Relaxed structures: amorphous Ta52Ba19Ga17Ge12 oxide

A learned potential made each cell by melting and quenching, and DFT then relaxed it at 0 K.

A cell of the glass, with its volume free (Ba6Ga6Ge4O68Ta18), relaxed in r2SCAN+rVV10:
102
Lattice="11.5124 0 0 0 11.5124 0 0 0 11.5124" pbc="T T T"
O 5.121 6.107 0.046
Ta 2.898 5.622 0.15
O 9.854 7.229 0.107
O 1.166 5.015 0.403
Ga 4.829 2.46 0.544
O 4.258 0.647 0.752
O 3.659 3.844 0.975
O 10.085 4.505 1.047
Ta 8.953 5.951 1.025
O 0.341 2.201 1.131
O 1.928 9.432 1.197
O 6.362 2.355 1.509
O 10.638 9.266 1.562
Ta 0.298 3.871 1.716
O 7.183 6.737 1.782
O 4.963 8.574 1.754
Ba 6.334 10.732 1.863
O 3.357 6.105 2.054
Ta 5.209 6.848 2.054
Ba 2.124 0.696 2.187
Ta 0.878 8.827 2.589
O 0.225 7.041 2.713
O 1.817 3.917 2.897
Ge 3.568 4.238 2.892
O 5.376 4.708 2.87
O 9.307 6.366 2.92
O 4.001 2.501 3.307
Ga 5.912 2.733 3.254
O 0.482 10.487 3.42
O 10.836 4.156 3.473
Ga 7.642 7.086 3.628
O 8.992 11.254 3.816
O 2.221 8.588 3.935
O 3.88 10.789 3.923
O 6.403 0.982 3.992
O 5.572 7.028 3.962
O 7.864 8.838 4.045
O 11.395 1.608 4.208
Ta 10.792 6.166 4.235
Ga 10.776 11.398 4.35
O 3.644 4.999 4.73
Ge 7.887 0.69 4.809
O 7.633 5.679 4.794
O 1.077 5.993 4.797
O 6.073 3.4 5.038
Ta 10.458 3.022 5.105
Ta 5.777 5.264 5.092
O 8.787 2.151 5.247
O 10.06 7.678 5.192
Ta 3.328 9.587 5.195
Ba 3.907 1.412 5.631
O 10.224 4.902 5.65
Ta 8.883 9.284 5.581
O 10.41 10.421 5.919
Ta 2.462 5.891 6.065
O 2.229 10.706 6.103
O 7.598 10.959 6.062
O 3.145 7.616 6.238
O 5.023 10.041 6.271
O 11.412 2.701 6.667
O 5.879 5.845 6.803
O 8.116 8.501 7.041
O 1.075 5.47 7.345
Ba 8.646 5.975 7.287
O 3.523 4.892 7.382
O 5.015 2.693 7.549
Ta 6.177 10.72 7.633
O 8.335 3.494 7.797
Ga 0.622 3.831 7.976
Ba 0.445 10.993 8.129
O 7.009 1.014 8.21
Ga 6.69 2.844 8.317
O 2.11 2.734 8.356
O 4.642 11.511 8.462
Ba 4.254 7.301 8.608
Ta 3.772 3.516 8.731
O 5.993 9.149 8.664
O 8.002 10.458 8.728
O 9.843 1.062 8.816
O 2.184 8.949 8.872
Ge 9.478 2.769 8.967
O 10.754 3.92 9.193
O 5.835 4.224 9.408
O 6.979 6.784 9.445
O 9.633 8.48 9.369
Ta 7.77 8.592 9.438
Ta 8.101 0.469 9.957
O 3.304 4.934 9.96
O 4.301 2.191 10.219
O 8.167 2.413 10.184
O 2.345 11.357 10.331
Ta 4.253 0.077 10.39
Ge 6.391 5.473 10.497
Ta 2.248 9.325 10.646
O 0.241 9.596 10.605
O 6.391 0.131 10.714
O 4.202 9.715 10.759
O 2.619 7.391 11.069
O 9.304 11.046 11.128
O 7.836 8.963 11.228
O 7.798 4.999 11.344
Ta 10.053 9.24 11.322

A cell of the glass, with its volume free (Ba7Ga5Ge4O65Ta17), relaxed in r2SCAN+rVV10:
98
Lattice="11.2259 0 0 0 11.2259 0 0 0 11.2259" pbc="T T T"
Ta 2.461 1.513 0.008
O 0.771 0.547 0.108
O 0.547 5.337 0.304
Ge 8.843 7.894 0.368
O 5.249 9.969 0.408
O 6.793 2.432 0.587
Ga 7.196 4.296 0.608
Ga 0.307 9.785 0.556
Ta 3.676 9.136 0.696
O 8.97 4.471 0.992
O 2.097 2.982 1.211
O 3.02 11.218 1.245
O 9.564 0.899 1.279
O 3.731 7.283 1.338
O 10.256 8.482 1.336
Ba 7.188 11.05 1.542
O 7.857 7.089 1.578
O 6.397 4.686 2.302
O 0.603 10.118 2.386
O 3.285 9.184 2.722
O 2.745 5.227 2.825
O 4.255 3.046 3
O 1.545 1.422 3.132
Ba 9.638 2.825 3.092
Ta 2.289 3.343 3.112
Ta 7.233 6.302 3.117
Ta 2.799 7.14 3.116
Ta 2.267 10.932 3.14
O 0.984 7.431 3.238
Ga 10.855 8.648 3.153
O 5.932 7.431 3.574
O 6.882 1.972 3.719
Ta 5.862 3.482 3.893
O 0.619 3.863 3.901
O 6.977 10.487 3.934
O 8.931 6.34 4.016
O 3.679 0.349 4.347
O 9.76 9.033 4.538
O 6.992 4.919 4.729
O 1.651 9.877 4.698
O 3.486 7.178 4.798
O 2.654 2.896 5.042
Ta 7.268 0.487 5.251
O 8.848 1.424 5.368
Ba 5.253 8.953 5.401
O 5.076 3.198 5.57
O 9.848 4.293 5.72
Ta 3.801 1.581 5.838
Ga 0.514 3.898 5.761
Ta 8.664 5.774 5.88
O 7.645 7.59 6.025
O 5.564 0.771 6.173
Ta 9.057 8.84 6.305
O 7.729 10.274 6.468
O 1.201 5.284 6.629
Ta 1.615 9.658 6.553
O 2.389 0.361 6.674
Ba 3.631 5.413 6.728
O 9.989 6.965 6.665
O 10.877 9.826 6.845
O 0.656 2.439 6.954
O 1.424 7.857 6.969
O 7.737 5.059 7.412
O 3.362 9.187 7.546
O 3.374 2.384 7.643
Ba 9.332 2.689 7.689
Ga 0.298 6.4 7.83
O 5.663 6.725 8.231
Ta 1.411 1.291 8.26
O 9.049 9.01 8.283
O 1.276 10.208 8.586
O 5.004 3.988 8.684
O 10.858 0.853 8.768
O 10.639 5.044 8.825
Ge 10.693 9.521 8.762
Ta 6.424 5.2 8.883
O 2.374 6.483 8.945
O 5.886 1.327 9.099
Ge 4.353 2.222 9.124
Ta 2.361 8.336 9.055
O 0.267 7.943 9.157
Ba 6.333 9.381 9.163
O 3.191 0.686 9.532
O 7.682 3.596 9.548
O 1.559 2.506 9.737
O 8.337 0.809 9.932
Ge 7.12 2.047 10.141
O 3.972 8.358 10.101
O 10.325 10.157 10.404
O 10.226 2.889 10.547
O 9.262 6.616 10.496
Ta 10.257 4.932 10.704
Ta 10.135 1.05 10.762
O 4.066 2.673 10.816
O 6.298 5.497 10.761
O 1.858 9.077 11.038
Ba 3.168 5.195 11.098
O 7.854 9.172 11.078

A cell of the glass, with its volume free (Ba6Ga6Ge4O68Ta18), relaxed in r2SCAN+rVV10:
102
Lattice="11.5369 0 0 0 11.5369 0 0 0 11.5369" pbc="T T T"
O 7.753 8.306 0.048
O 5.038 3.22 0.84
Ge 10.116 5.13 0.849
O 0.352 5.039 0.987
Ba 7.54 1.607 1.104
Ga 10.398 8.06 1.073
O 0.596 7.802 1.607
O 5.559 9.538 1.584
O 0.651 10.458 1.578
Ge 1.862 0.314 1.699
O 2.378 2.026 1.683
O 9.446 3.781 1.743
O 9.515 6.551 1.681
Ta 2.114 8.872 1.735
O 9.759 9.534 2.018
O 3.162 10.654 2.102
O 4.85 1.123 2.268
Ta 3.96 2.918 2.322
O 3.37 7.702 2.349
O 2.83 4.534 2.451
Ge 1.11 4.782 2.549
O 7.059 11.133 2.939
Ta 5.251 10.936 2.968
Ba 7.565 8.22 3.073
O 0.272 3.337 3.243
O 0.948 0.548 3.306
Ta 11.113 9.999 3.271
O 8.468 2.181 3.714
Ta 9.241 3.786 3.698
O 0.498 5.936 3.714
O 1.37 9.203 3.736
O 5.3 3.298 3.804
O 7.839 4.967 3.932
O 5.587 6.478 3.865
Ga 4.156 7.555 4.026
Ge 1.189 2.096 4.119
O 5.058 9.259 4.141
O 2.943 2.279 4.161
O 10.635 8.395 4.22
O 10.3 11.19 4.454
Ga 6.019 4.922 4.665
O 5.201 0.334 4.784
Ta 0.859 7.47 4.772
O 2.698 7.245 5.065
Ta 4.605 2.081 5.413
O 10.019 4.093 5.39
Ba 7.938 0.468 5.567
O 0.267 1.915 5.615
O 7.276 9.563 5.615
O 4.101 3.986 5.908
Ga 11.204 0.2 5.976
O 3.55 10.067 5.97
O 1.326 4.291 6.1
Ta 5.492 9.587 6.148
O 6.585 5.137 6.417
Ba 9.008 6.409 6.37
O 0.156 7.263 6.435
O 6.181 2.269 6.451
O 3.358 1.351 6.606
O 5.268 7.901 6.65
O 1.138 10.936 6.58
Ga 11.248 3.553 6.701
O 9.941 11.362 7.171
Ta 2.781 4.151 7.279
Ta 2.81 11.112 7.272
Ga 6.399 3.724 7.567
O 5.293 10.854 7.743
O 10.235 2.369 7.859
O 10.67 4.828 8.072
O 1.696 2.85 8.228
O 2.722 5.736 8.173
O 7.814 0.536 8.4
O 4.649 3.689 8.399
O 9.023 7.654 8.526
O 7.932 3.951 8.574
O 2.55 9.649 8.647
Ba 5.168 6.621 8.771
Ta 9.879 0.616 8.915
Ba 0.517 6.981 8.965
O 2.842 0.595 9.07
Ta 9.651 3.708 9.319
Ta 6.366 11.469 9.333
O 0.169 0.624 9.395
O 6.89 9.39 9.387
O 9.548 10.461 9.765
Ta 1.439 2.079 9.933
Ta 8.784 8.755 9.94
O 5.812 1.701 9.964
O 9.204 1.983 10.177
O 0.014 3.168 10.291
Ta 2.836 10.563 10.277
Ta 4.842 3.301 10.371
O 5.801 4.807 10.473
O 4.669 10.583 10.506
O 2.94 3.144 10.596
O 9.609 5.04 10.73
O 10.389 8.089 10.807
O 4.915 7.88 10.891
O 7.014 11.141 11.116
Ta 6.043 9.194 11.332
O 1.915 0.429 11.377
O 2.288 9.099 11.365

A cell of the glass, with its volume free (Ba7Ga6Ge4O69Ta18), relaxed in r2SCAN+rVV10:
104
Lattice="11.541 0 0 0 11.541 0 0 0 11.541" pbc="T T T"
O 5.517 10.315 0.229
Ga 7.289 10.631 0.204
Ba 1.552 7.881 0.278
Ba 3.576 0.641 0.477
O 10.659 9.11 0.648
Ba 8.138 7.146 0.659
O 3.982 6.374 0.775
O 11.445 3.092 0.892
O 11.137 5.89 1.361
Ga 11.172 10.57 1.734
Ba 8.561 2.444 1.851
O 7.903 10.226 1.873
O 1.371 10.02 2.152
O 2.147 1.859 2.255
O 4.518 4.214 2.398
O 2.016 4.791 2.425
Ta 0.966 3.31 2.51
O 10.913 0.635 2.633
O 7.877 4.868 2.707
O 2.383 7.469 2.707
Ta 3.754 5.968 2.768
O 5.558 6.657 2.938
O 4.29 0.121 3.109
O 8.063 7.624 3.203
O 6.484 2.237 3.262
O 10.152 9.8 3.362
O 10.998 4.093 3.557
Ta 8.111 9.545 3.61
Ge 5.132 3.208 3.699
Ta 2.11 9.149 3.702
Ga 2.739 1.183 3.93
Ta 7.089 5.944 3.921
Ba 10.787 6.73 3.919
O 6.307 9.712 4.145
O 3.876 8.872 4.327
Ta 10.244 0.017 4.38
O 1.016 2.36 4.402
O 9.683 1.91 4.552
O 3.792 2.541 4.588
O 3.685 5.865 4.635
Ta 4.711 10.607 4.601
O 8.386 11.238 4.626
O 2.477 10.998 4.679
O 5.907 4.474 4.852
O 0.917 8.522 4.914
Ge 10.993 3.004 4.967
O 8.558 5.984 5.264
O 8.72 8.749 5.437
O 5.464 0.402 5.774
Ba 7.325 2.19 5.819
O 6.296 6.796 5.773
O 11.284 11.256 5.803
Ta 4.659 5.775 6.334
O 10.439 3.799 6.354
Ta 8.104 7.455 6.532
O 4.278 10.117 6.634
O 2.797 5.192 6.861
Ba 1.437 9.871 7.164
O 4.979 2.232 7.293
O 4.228 7.339 7.254
O 9.697 7.214 7.561
Ga 5.226 8.798 7.614
Ta 4.831 0.318 7.675
O 9.041 1.984 7.694
O 6.99 8.423 7.702
O 2.84 0.584 7.822
O 0.442 2.109 7.848
O 5.295 4.74 7.847
O 0.052 5.091 8.032
O 6.772 0.39 8.171
O 1.281 7.211 8.165
Ta 10.429 3.281 8.29
Ta 1.963 5.317 8.471
Ge 1.942 1.839 8.699
O 9.097 4.599 8.676
O 2.798 3.411 8.821
Ta 11.033 6.869 8.852
O 4.95 10.135 8.936
Ta 5.051 3.089 9.03
O 9.475 11.107 9.089
Ta 8.259 1.012 9.199
O 11.175 8.812 9.428
O 6.96 2.891 9.451
O 4.62 1.318 9.582
O 3.28 6.109 9.596
O 9.756 2.113 9.975
O 0.029 3.59 10.006
Ga 7.912 4.407 10.04
O 1.536 1.267 10.321
O 0.737 5.956 10.315
O 5.284 7.849 10.332
O 9.923 6.507 10.397
Ge 4.616 9.451 10.538
Ta 10.113 9.947 10.51
O 6.714 5.677 10.59
O 4.631 4.042 10.664
Ta 4.792 5.966 10.712
O 8.337 9.389 10.791
Ga 11.378 1.804 10.912
O 2.975 9.75 10.906
O 7.738 0.724 11.081
Ta 10.873 4.97 11.347
O 9.036 4.356 11.532
O 10.893 11.524 11.461

A cell of the glass, with its volume free (Ba6Ga6Ge4O68Ta18), relaxed in r2SCAN+rVV10:
102
Lattice="11.4336 0 0 0 11.4336 0 0 0 11.4336" pbc="T T T"
Ga 1.466 6.938 0.422
O 2.294 0.202 0.477
Ge 6.888 1.44 0.534
O 8.148 2.642 0.55
Ta 4.821 5.575 0.639
O 0.158 2.001 0.754
Ga 9.985 3.014 0.814
O 5.302 2.014 0.867
O 3.181 6.362 0.866
O 10.926 7.542 0.896
O 9.186 10.875 0.935
O 9.897 4.909 0.97
Ta 7.621 9.773 0.988
O 5.782 6.985 1.487
O 2.844 2.781 1.558
O 7.06 0.184 1.805
Ta 1.487 1.327 1.879
O 4.83 4.387 2.111
O 1.006 6 2.053
Ta 10.618 6.088 2.371
O 9.665 2.055 2.625
Ta 4.422 2.379 2.585
O 0.658 11.318 2.642
Ga 8.928 0.289 2.654
Ba 7.533 4.586 2.652
O 7.367 9.006 2.723
O 8.89 6.95 2.852
O 3.493 0.642 2.977
Ga 5.736 8.078 2.969
O 9.839 10.141 3.328
O 0.915 2.588 3.358
O 6.271 2.4 3.486
O 10.415 4.58 3.502
Ba 2.679 5.181 3.588
O 4.389 9.179 3.673
O 11.086 7.462 3.925
Ta 9.353 8.415 4.05
Ta 10.683 2.712 4.212
Ga 0.007 10.739 4.249
O 8.104 0.275 4.325
O 3.803 3.01 4.275
O 5.408 6.943 4.423
Ta 3.667 10.915 4.572
O 2.53 7.489 4.743
O 5.479 0.078 4.838
O 1.782 10.074 4.771
O 10.934 0.969 4.985
Ta 6.863 1.408 5.019
O 8.619 2.841 5.022
Ge 4.194 7.935 5.246
O 8.356 8.069 5.492
O 10.847 9.358 5.525
Ta 0.931 8.128 5.617
O 3.05 0.878 5.667
O 1.901 3.988 5.836
O 10.811 3.683 5.972
O 4.082 9.507 6.178
O 5.376 2.241 6.301
Ta 3.462 2.817 6.301
O 0.408 6.42 6.259
O 7.684 1.512 6.929
Ta 9.179 2.917 6.938
Ge 0.75 4.815 6.933
O 4.081 7.124 6.926
O 4.318 4.38 7.097
Ba 1.007 0.229 7.21
O 1.716 8.734 7.203
O 10.25 1.748 7.81
O 2.642 2.231 7.842
O 8.105 4.071 7.92
Ga 6.105 1.817 7.951
Ba 8.117 7.634 7.994
Ta 3.581 8.795 8.102
O 10.901 4.706 8.207
O 2.049 5.147 8.201
O 5.352 0.24 8.413
Ta 3.874 5.666 8.428
O 5.43 8.961 8.642
O 5.992 5.961 8.663
O 7.993 10.114 8.787
O 2.851 10.167 9.217
O 6.158 2.952 9.332
O 3.28 7.379 9.26
Ta 6.343 10.466 9.446
Ta 6.962 4.646 9.541
O 10.406 7.262 9.568
O 0.862 0.471 9.692
O 8.599 5.56 9.912
Ba 9.728 0.616 9.994
Ta 10.522 5.202 9.996
Ba 1.974 2.97 10.225
O 4.11 4.941 10.214
O 10.36 3.344 10.392
O 7.1 0.593 10.462
O 11.084 9.847 10.489
Ta 1.584 10.42 10.65
O 0.778 5.566 10.751
Ge 10.284 8.353 10.922
O 8.563 8.553 11.285
O 6.11 9.765 11.302
O 6.526 4.874 11.388
O 1.817 8.691 11.414

A cell of the glass, with its volume free (Ba7Ga6Ge4O69Ta18), relaxed in r2SCAN+rVV10:
104
Lattice="11.4653 0 0 0 11.4653 0 0 0 11.4653" pbc="T T T"
O 6.483 6.691 0.125
O 10.412 10.369 0.487
O 2.099 4.484 0.647
O 10.86 3.534 0.652
Ga 8.668 9.719 0.682
O 6.872 10.285 0.691
O 2.276 1.236 0.851
Ta 1.142 2.947 0.867
Ta 8.992 3.23 0.861
O 8.476 1.345 0.989
Ba 5.547 2.008 0.972
O 4.738 4.589 1.068
Ta 8.008 6.266 1.282
O 8.709 7.977 1.278
O 2.02 9.784 1.3
O 7.506 4.212 1.477
Ta 4.841 6.432 1.626
O 4.838 8.374 1.761
Ge 2.725 11.229 1.825
O 4.506 11.237 1.793
Ge 5.645 9.888 1.871
O 6.523 6.332 2.644
Ta 8.884 0.69 2.749
O 10.822 0.749 2.685
O 9.358 2.888 2.737
O 8.83 10.305 2.658
O 1.017 2.715 2.798
O 9.253 5.928 2.926
Ba 0.138 9.616 3.014
O 3.605 6.22 3.106
O 6.966 1.107 3.203
O 4.165 2.374 3.153
O 0.617 5.85 3.34
O 2.275 0.276 3.454
O 6.108 9.995 3.597
Ta 2.668 2.12 4.135
Ta 10.935 2.183 4.092
Ba 7.325 3.986 4.147
Ta 10.489 5.784 4.394
Ta 2.275 5.874 4.442
Ba 8.129 8.435 4.469
O 2.292 4 4.633
Ta 6.22 0.163 4.744
O 9.322 1.267 4.652
O 10.561 3.924 4.847
O 1.873 7.877 4.767
O 10.636 7.714 4.969
O 0.753 1.714 5.299
O 10.674 10.511 5.392
O 6.136 2.014 5.519
O 8.778 5.821 5.575
O 4.657 11.054 5.623
O 7.652 11.014 5.684
O 3.342 1.814 5.837
O 0.576 5.858 5.933
O 3.307 6.012 6.084
Ge 0.623 7.68 6.082
Ba 4.233 8.463 6.077
O 6.671 7.405 6.282
Ta 9.538 11.106 6.64
O 6.636 4.575 6.739
Ga 3.642 0.444 7.019
Ta 5.734 2.748 7.202
Ta 7.727 6.162 7.15
O 8.738 9.351 7.175
O 9.462 1.445 7.314
Ba 1.126 3.447 7.318
O 4.184 3.741 7.492
O 1.213 8.363 7.501
Ga 3.854 5.524 7.794
O 9.56 6.651 7.918
O 5.136 1.092 8.02
O 3.786 10.231 8.022
O 2.374 1.167 8.265
O 10.582 10.715 8.26
O 7.208 2.668 8.407
O 4.559 7.063 8.431
Ge 8.011 9.227 8.749
O 6.898 10.621 8.795
Ga 9.145 2.327 8.896
O 10.288 3.869 8.857
O 7.195 7.703 8.914
O 7.884 5.342 9.006
O 2.638 5.194 9.234
Ta 5.073 10.622 9.322
Ta 9.917 5.625 9.486
Ga 6.937 4.02 9.719
O 5.335 4.783 9.885
Ba 2.021 8.103 9.931
O 11.42 6.466 10.006
Ga 5.617 7.242 9.959
Ta 2.407 1.138 10.114
O 10.006 1.191 10.142
O 9.042 9.594 10.139
Ta 10.689 10.971 10.131
O 5.007 9.032 10.222
O 1.146 11.092 10.239
O 1.054 2.43 10.432
O 4.14 0.245 10.545
O 3.622 2.763 10.547
O 8.114 2.945 10.595
Ta 3.609 4.657 10.797
O 3.893 6.638 11.323
O 9.115 5.394 11.383
